Relaxed crystal structures

Mo2Se5 (R-3m), relaxed in r2SCAN+rVV10:
{"group": "R-3m", "cell": {"a": 3.26, "c": 49.563}, "sites": [["Mo", "6c", 0, 0, 0.239], ["Se", "3a", 0, 0, 0], ["Se", "6c", 0, 0, 0.394], ["Se", "6c", 0, 0, 0.4615]]}

Mo2Se5 (P1), relaxed in r2SCAN+rVV10:
{"group": "P1", "cell": {"a": 9.897, "b": 5.719, "c": 17.755, "alpha": 87.02, "beta": 88.6, "gamma": 90}, "sites": [["Mo", "1a", 0, 0, 0.316], ["Mo", "1a", 0.3331, -0.0009, 0.3158], ["Mo", "1a", 0.6666, -0.0001, 0.3154], ["Mo", "1a", 0.1668, 0.5007, 0.3165], ["Mo", "1a", 0.5001, 0.4988, 0.3157], ["Mo", "1a", 0.8331, 0.5005, 0.3161], ["Mo", "1a", -0.0163, 0.273, 0.6856], ["Mo", "1a", 0.3172, 0.2736, 0.6858], ["Mo", "1a", 0.6502, 0.2729, 0.6864], ["Mo", "1a", 0.1503, 0.7751, 0.6852], ["Mo", "1a", 0.4837, 0.7732, 0.6858], ["Mo", "1a", 0.8173, 0.7735, 0.6856], ["Se", "1a", 0.0046, 0.3499, 0.2232], ["Se", "1a", 0.3365, 0.3481, 0.2224], ["Se", "1a", 0.6714, 0.3487, 0.2219], ["Se", "1a", 0.1703, 0.848, 0.2224], ["Se", "1a", 0.5038, 0.8461, 0.2222], ["Se", "1a", 0.8376, 0.8485, 0.222], ["Se", "1a", -0.0043, 0.3184, 0.4098], ["Se", "1a", 0.3296, 0.3174, 0.4095], ["Se", "1a", 0.6625, 0.3174, 0.4094], ["Se", "1a", 0.1626, 0.8188, 0.4098], ["Se", "1a", 0.496, 0.8174, 0.4092], ["Se", "1a", 0.8288, 0.8187, 0.4095], ["Se", "1a", -0.0125, -0.0444, 0.5917], ["Se", "1a", 0.3217, -0.044, 0.592], ["Se", "1a", 0.6545, -0.0445, 0.5924], ["Se", "1a", 0.1546, 0.4555, 0.592], ["Se", "1a", 0.4882, 0.4548, 0.5924], ["Se", "1a", 0.8206, 0.4547, 0.5923], ["Se", "1a", -0.0201, -0.0749, 0.7792], ["Se", "1a", 0.3129, -0.0749, 0.7793], ["Se", "1a", 0.6464, -0.0769, 0.7794], ["Se", "1a", 0.146, 0.4276, 0.7785], ["Se", "1a", 0.4791, 0.4254, 0.7798], ["Se", "1a", 0.8137, 0.425, 0.7795], ["Se", "1a", -0.0151, 0.1497, 0.0461], ["Se", "1a", 0.166, 0.1645, 0.9563], ["Se", "1a", 0.3384, 0.9375, 1.0119], ["Se", "1a", 0.4926, 0.2222, 0.0486], ["Se", "1a", 0.6599, 0.2376, 0.9533], ["Se", "1a", 0.813, 0.9401, 0.9903]]}

Mo2Se5 (P1), relaxed in r2SCAN+rVV10:
{"group": "P1", "cell": {"a": 9.955, "b": 6.606, "c": 24.68, "alpha": 85.25, "beta": 86.84, "gamma": 119.95}, "sites": [["Mo", "1a", 0, 0, 0.233], ["Mo", "1a", 0.3332, 0.0006, 0.2335], ["Mo", "1a", 0.6666, -0.0012, 0.2333], ["Mo", "1a", 0.0001, 0.5003, 0.2331], ["Mo", "1a", 0.3333, 0.4996, 0.2331], ["Mo", "1a", 0.6669, 0.4996, 0.2335], ["Mo", "1a", 0.0256, 0.186, 0.5009], ["Mo", "1a", 0.359, 0.186, 0.5009], ["Mo", "1a", 0.6923, 0.186, 0.5009], ["Mo", "1a", 0.0257, 0.686, 0.5009], ["Mo", "1a", 0.359, 0.686, 0.5009], ["Mo", "1a", 0.6923, 0.686, 0.5009], ["Mo", "1a", 0.1634, 0.2066, 0.7685], ["Mo", "1a", 0.4962, 0.2065, 0.7685], ["Mo", "1a", 0.829, 0.2052, 0.7686], ["Mo", "1a", 0.1625, 0.7055, 0.7688], ["Mo", "1a", 0.4961, 0.7064, 0.7688], ["Mo", "1a", 0.8299, 0.7058, 0.768], ["Se", "1a", 0.1326, 0.3711, 0.1652], ["Se", "1a", 0.4676, 0.3713, 0.1658], ["Se", "1a", 0.7987, 0.3689, 0.1657], ["Se", "1a", 0.1336, 0.8716, 0.1654], ["Se", "1a", 0.4652, 0.8707, 0.1659], ["Se", "1a", 0.7994, 0.8694, 0.1653], ["Se", "1a", 0.0897, 0.2964, 0.3008], ["Se", "1a", 0.4232, 0.2968, 0.3012], ["Se", "1a", 0.7567, 0.2955, 0.301], ["Se", "1a", 0.0894, 0.7964, 0.301], ["Se", "1a", 0.4228, 0.7958, 0.301], ["Se", "1a", 0.7569, 0.7964, 0.301], ["Se", "1a", -0.0641, -0.1104, 0.4332], ["Se", "1a", 0.2692, -0.1104, 0.4332], ["Se", "1a", 0.6026, -0.1104, 0.4332], ["Se", "1a", -0.0641, 0.3896, 0.4332], ["Se", "1a", 0.2692, 0.3896, 0.4332], ["Se", "1a", 0.6026, 0.3896, 0.4332], ["Se", "1a", -0.1072, -0.1848, 0.5686], ["Se", "1a", 0.2261, -0.1847, 0.5686], ["Se", "1a", 0.5594, -0.1847, 0.5686], ["Se", "1a", -0.1073, 0.3152, 0.5686], ["Se", "1a", 0.2261, 0.3153, 0.5686], ["Se", "1a", 0.5594, 0.3152, 0.5686], ["Se", "1a", -0.0371, 0.0774, 0.7007], ["Se", "1a", 0.2956, 0.0764, 0.7008], ["Se", "1a", 0.6288, 0.0765, 0.7009], ["Se", "1a", -0.0374, 0.5757, 0.7007], ["Se", "1a", 0.2959, 0.5773, 0.701], ["Se", "1a", 0.6287, 0.5773, 0.7007], ["Se", "1a", 0.2522, 0.5019, 0.8368], ["Se", "1a", 0.5876, 0.5042, 0.8359], ["Se", "1a", 0.9182, 0.5014, 0.8362], ["Se", "1a", 0.2528, 1.0029, 0.8362], ["Se", "1a", 0.5853, 1.003, 0.8366], ["Se", "1a", 0.9198, 1.0012, 0.8358], ["Se", "1a", -0.0162, 0.0229, 0.9941], ["Se", "1a", -0.0344, 0.6709, 0.0338], ["Se", "1a", 0.0753, 0.5618, 0.9634], ["Se", "1a", 0.3164, 0.684, 0.9999], ["Se", "1a", 0.2947, 0.33, 0.0402], ["Se", "1a", 0.3923, 0.2153, 0.9676], ["Se", "1a", 0.6448, 0.3526, 0.9963], ["Se", "1a", 0.6402, 0.0106, 0.0359], ["Se", "1a", 0.7383, 0.9041, 0.9612]]}

Mo2Se5 (P1), relaxed in r2SCAN+rVV10:
{"group": "P1", "cell": {"a": 6.602, "b": 5.72, "c": 40.705, "alpha": 92.19, "beta": 90.71, "gamma": 90.26}, "sites": [["Mo", "1a", 0, 0, 0.1817], ["Mo", "1a", 0.4993, -0.0013, 0.1817], ["Mo", "1a", 0.249, 0.4992, 0.1817], ["Mo", "1a", 0.7494, 0.4995, 0.1819], ["Mo", "1a", 0.0122, 0.3766, 0.3428], ["Mo", "1a", 0.5122, 0.3766, 0.3428], ["Mo", "1a", 0.2622, 0.8766, 0.3428], ["Mo", "1a", 0.7622, 0.8766, 0.3428], ["Mo", "1a", 0.0244, 0.087, 0.5039], ["Mo", "1a", 0.5244, 0.087, 0.5039], ["Mo", "1a", 0.2744, 0.587, 0.5039], ["Mo", "1a", 0.7744, 0.587, 0.5039], ["Mo", "1a", 0.0371, 0.4641, 0.6649], ["Mo", "1a", 0.5371, 0.4641, 0.6649], ["Mo", "1a", 0.2871, 0.9641, 0.6649], ["Mo", "1a", 0.7871, 0.9641, 0.6649], ["Mo", "1a", 0.0497, 0.1742, 0.8258], ["Mo", "1a", 0.5491, 0.1747, 0.8261], ["Mo", "1a", 0.2994, 0.6749, 0.826], ["Mo", "1a", 0.7988, 0.6745, 0.8259], ["Se", "1a", -0.0053, 0.3227, 0.141], ["Se", "1a", 0.4966, 0.3211, 0.1412], ["Se", "1a", 0.2458, 0.821, 0.1407], ["Se", "1a", 0.7471, 0.8217, 0.1411], ["Se", "1a", 0.0026, 0.3438, 0.2226], ["Se", "1a", 0.5018, 0.3432, 0.2225], ["Se", "1a", 0.2524, 0.8435, 0.2225], ["Se", "1a", 0.7526, 0.8445, 0.2225], ["Se", "1a", 0.0093, 0.0321, 0.302], ["Se", "1a", 0.5093, 0.0321, 0.302], ["Se", "1a", 0.2593, 0.5322, 0.302], ["Se", "1a", 0.7592, 0.5322, 0.302], ["Se", "1a", 0.0156, 0.0544, 0.3836], ["Se", "1a", 0.5156, 0.0544, 0.3836], ["Se", "1a", 0.2656, 0.5543, 0.3836], ["Se", "1a", 0.7656, 0.5543, 0.3836], ["Se", "1a", 0.021, 0.4092, 0.4631], ["Se", "1a", 0.521, 0.4092, 0.4631], ["Se", "1a", 0.271, 0.9092, 0.4631], ["Se", "1a", 0.771, 0.9092, 0.4631], ["Se", "1a", 0.0273, 0.4314, 0.5446], ["Se", "1a", 0.5273, 0.4314, 0.5446], ["Se", "1a", 0.2773, 0.9314, 0.5446], ["Se", "1a", 0.7773, 0.9314, 0.5446], ["Se", "1a", 0.0342, 0.1197, 0.6241], ["Se", "1a", 0.5342, 0.1197, 0.6241], ["Se", "1a", 0.2842, 0.6197, 0.6241], ["Se", "1a", 0.7842, 0.6197, 0.6241], ["Se", "1a", 0.0405, 0.1419, 0.7057], ["Se", "1a", 0.5405, 0.1419, 0.7057], ["Se", "1a", 0.2905, 0.6419, 0.7057], ["Se", "1a", 0.7905, 0.6419, 0.7057], ["Se", "1a", 0.0459, 0.4971, 0.7852], ["Se", "1a", 0.5456, 0.4966, 0.7852], ["Se", "1a", 0.2964, 0.9966, 0.7851], ["Se", "1a", 0.7956, 0.9968, 0.7852], ["Se", "1a", 0.0516, 0.5183, 0.8666], ["Se", "1a", 0.5522, 0.5194, 0.8668], ["Se", "1a", 0.3016, 1.0195, 0.8668], ["Se", "1a", 0.8032, 1.019, 0.8666], ["Se", "1a", 0.9113, 0.105, 0.0501], ["Se", "1a", 0.2432, 0.1766, 0.0657], ["Se", "1a", 0.3794, 0.4455, 0.0226], ["Se", "1a", 0.597, 0.6148, 0.0653], ["Se", "1a", 0.9072, 0.6774, 0.0402], ["Se", "1a", 0.739, 0.3561, 0.9552], ["Se", "1a", 0.1097, 0.2926, 0.9608], ["Se", "1a", 0.2365, 0.6391, 0.9427], ["Se", "1a", 0.4031, 0.8469, 0.99], ["Se", "1a", 0.6272, 0.9839, 0.9439]]}

Mo2Se5 (P1), relaxed in r2SCAN+rVV10:
{"group": "P1", "cell": {"a": 9.902, "b": 5.747, "c": 24.503, "alpha": 90.55, "beta": 88.95, "gamma": 90.51}, "sites": [["Mo", "1a", 0, 0, 0.2323], ["Mo", "1a", 0.3326, -0.0007, 0.2316], ["Mo", "1a", 0.6655, 0.0004, 0.232], ["Mo", "1a", 0.1652, 0.5004, 0.2317], ["Mo", "1a", 0.4992, 0.4994, 0.2319], ["Mo", "1a", 0.8316, 0.4994, 0.2322], ["Mo", "1a", -0.0127, 0.3443, 0.499], ["Mo", "1a", 0.3206, 0.3443, 0.4991], ["Mo", "1a", 0.6539, 0.3443, 0.4991], ["Mo", "1a", 0.1539, 0.8443, 0.499], ["Mo", "1a", 0.4872, 0.8443, 0.4991], ["Mo", "1a", 0.8206, 0.8443, 0.4991], ["Mo", "1a", -0.0251, 0.0215, 0.7662], ["Mo", "1a", 0.3084, 0.0213, 0.7665], ["Mo", "1a", 0.6419, 0.0209, 0.7658], ["Mo", "1a", 0.1415, 0.5213, 0.7665], ["Mo", "1a", 0.4743, 0.5209, 0.7659], ["Mo", "1a", 0.8076, 0.5226, 0.766], ["Se", "1a", 0.0002, 0.3294, 0.1648], ["Se", "1a", 0.335, 0.3307, 0.1643], ["Se", "1a", 0.6682, 0.3299, 0.164], ["Se", "1a", 0.1686, 0.8306, 0.1638], ["Se", "1a", 0.5025, 0.8287, 0.1643], ["Se", "1a", 0.8361, 0.8312, 0.1653], ["Se", "1a", -0.0043, 0.3362, 0.2997], ["Se", "1a", 0.3286, 0.3352, 0.2993], ["Se", "1a", 0.6618, 0.3354, 0.2998], ["Se", "1a", 0.1632, 0.8352, 0.2996], ["Se", "1a", 0.4955, 0.8353, 0.2995], ["Se", "1a", 0.8291, 0.8359, 0.2997], ["Se", "1a", -0.0093, 0.0086, 0.4315], ["Se", "1a", 0.324, 0.0086, 0.4315], ["Se", "1a", 0.6573, 0.0086, 0.4315], ["Se", "1a", 0.1573, 0.5086, 0.4315], ["Se", "1a", 0.4906, 0.5086, 0.4315], ["Se", "1a", 0.8239, 0.5086, 0.4315], ["Se", "1a", -0.0154, 0.0141, 0.5667], ["Se", "1a", 0.3178, 0.014, 0.5667], ["Se", "1a", 0.6512, 0.014, 0.5667], ["Se", "1a", 0.1512, 0.5141, 0.5667], ["Se", "1a", 0.4845, 0.514, 0.5667], ["Se", "1a", 0.8179, 0.514, 0.5667], ["Se", "1a", -0.0223, 0.3522, 0.6987], ["Se", "1a", 0.3101, 0.3509, 0.6987], ["Se", "1a", 0.644, 0.3519, 0.6983], ["Se", "1a", 0.1446, 0.8514, 0.6989], ["Se", "1a", 0.4772, 0.8516, 0.6984], ["Se", "1a", 0.8116, 0.8522, 0.6983], ["Se", "1a", -0.03, 0.358, 0.8334], ["Se", "1a", 0.305, 0.3568, 0.8342], ["Se", "1a", 0.6373, 0.3563, 0.8333], ["Se", "1a", 0.1383, 0.8574, 0.8344], ["Se", "1a", 0.4728, 0.856, 0.8335], ["Se", "1a", 0.805, 0.8582, 0.8338], ["Se", "1a", -0.0002, 0.8824, 1.0007], ["Se", "1a", -0.0005, 0.2792, 0.9723], ["Se", "1a", 0.1394, 0.4405, 0.0408], ["Se", "1a", 0.341, 0.556, 0.9941], ["Se", "1a", 0.3175, 0.9511, 0.9666], ["Se", "1a", 0.4619, 0.1137, 0.0326], ["Se", "1a", 0.6713, 0.2142, 0.9898], ["Se", "1a", 0.6651, 0.6052, 0.9591], ["Se", "1a", 0.7824, 0.7668, 0.0347]]}

Mo2Se5 (P3), relaxed in r2SCAN+rVV10:
{"group": "P3", "cell": {"a": 6.664, "c": 23.793}, "sites": [["Mo", "1a", 0, 0, 0.2236], ["Mo", "3d", 0.4994, 0.0004, 0.2235], ["Mo", "1c", "2/3", "1/3", 0.4976], ["Mo", "3d", 0.1667, 0.3333, 0.4976], ["Mo", "1a", 0, 0, 0.7722], ["Mo", "3d", 0.5011, 0.0005, 0.7716], ["Se", "1c", "2/3", "1/3", 0.1543], ["Se", "3d", 0.1677, 0.3326, 0.1542], ["Se", "1c", "2/3", "1/3", 0.2929], ["Se", "3d", 0.1674, 0.3335, 0.2928], ["Se", "1a", 0, 0, 0.4283], ["Se", "3d", 0.5, 0, 0.4284], ["Se", "1a", 0, 0, 0.5669], ["Se", "3d", 0.5, -0.0001, 0.5669], ["Se", "1c", "2/3", "1/3", 0.7021], ["Se", "3d", 0.1657, 0.3327, 0.7026], ["Se", "1c", "2/3", "1/3", 0.8407], ["Se", "3d", 0.1657, 0.3346, 0.8411], ["Se", "3d", 0.0172, 0.4498, 0.0207], ["Se", "3d", 0.3162, 0.2168, 0.9759]]}

Mo2Se5 (C2/m), relaxed in r2SCAN+rVV10:
{"group": "C2/m", "cell": {"a": 5.735, "b": 9.969, "c": 32.228, "beta": 94.69}, "sites": [["Mo", "4i", 0.0482, 0, 0.1027], ["Mo", "4i", 0.1923, 0, 0.694], ["Mo", "8j", 0.0482, 0.3333, 0.1027], ["Mo", "8j", 0.1929, 0.3336, 0.6941], ["Se", "4i", 0.1801, 0, 0.4547], ["Se", "4i", 0.2617, 0, 0.8458], ["Se", "4i", 0.309, 0, 0.9487], ["Se", "4i", 0.4504, 0, 0.2544], ["Se", "4i", 0.4988, 0, 0.3574], ["Se", "8j", 0.0033, 0.1675, 0.6426], ["Se", "8j", 0.0354, 0.3289, 0.5365], ["Se", "8j", 0.0502, 0.1668, 0.7456], ["Se", "8j", 0.191, 0.1667, 0.0513], ["Se", "8j", 0.2383, 0.1667, 0.1542]]}
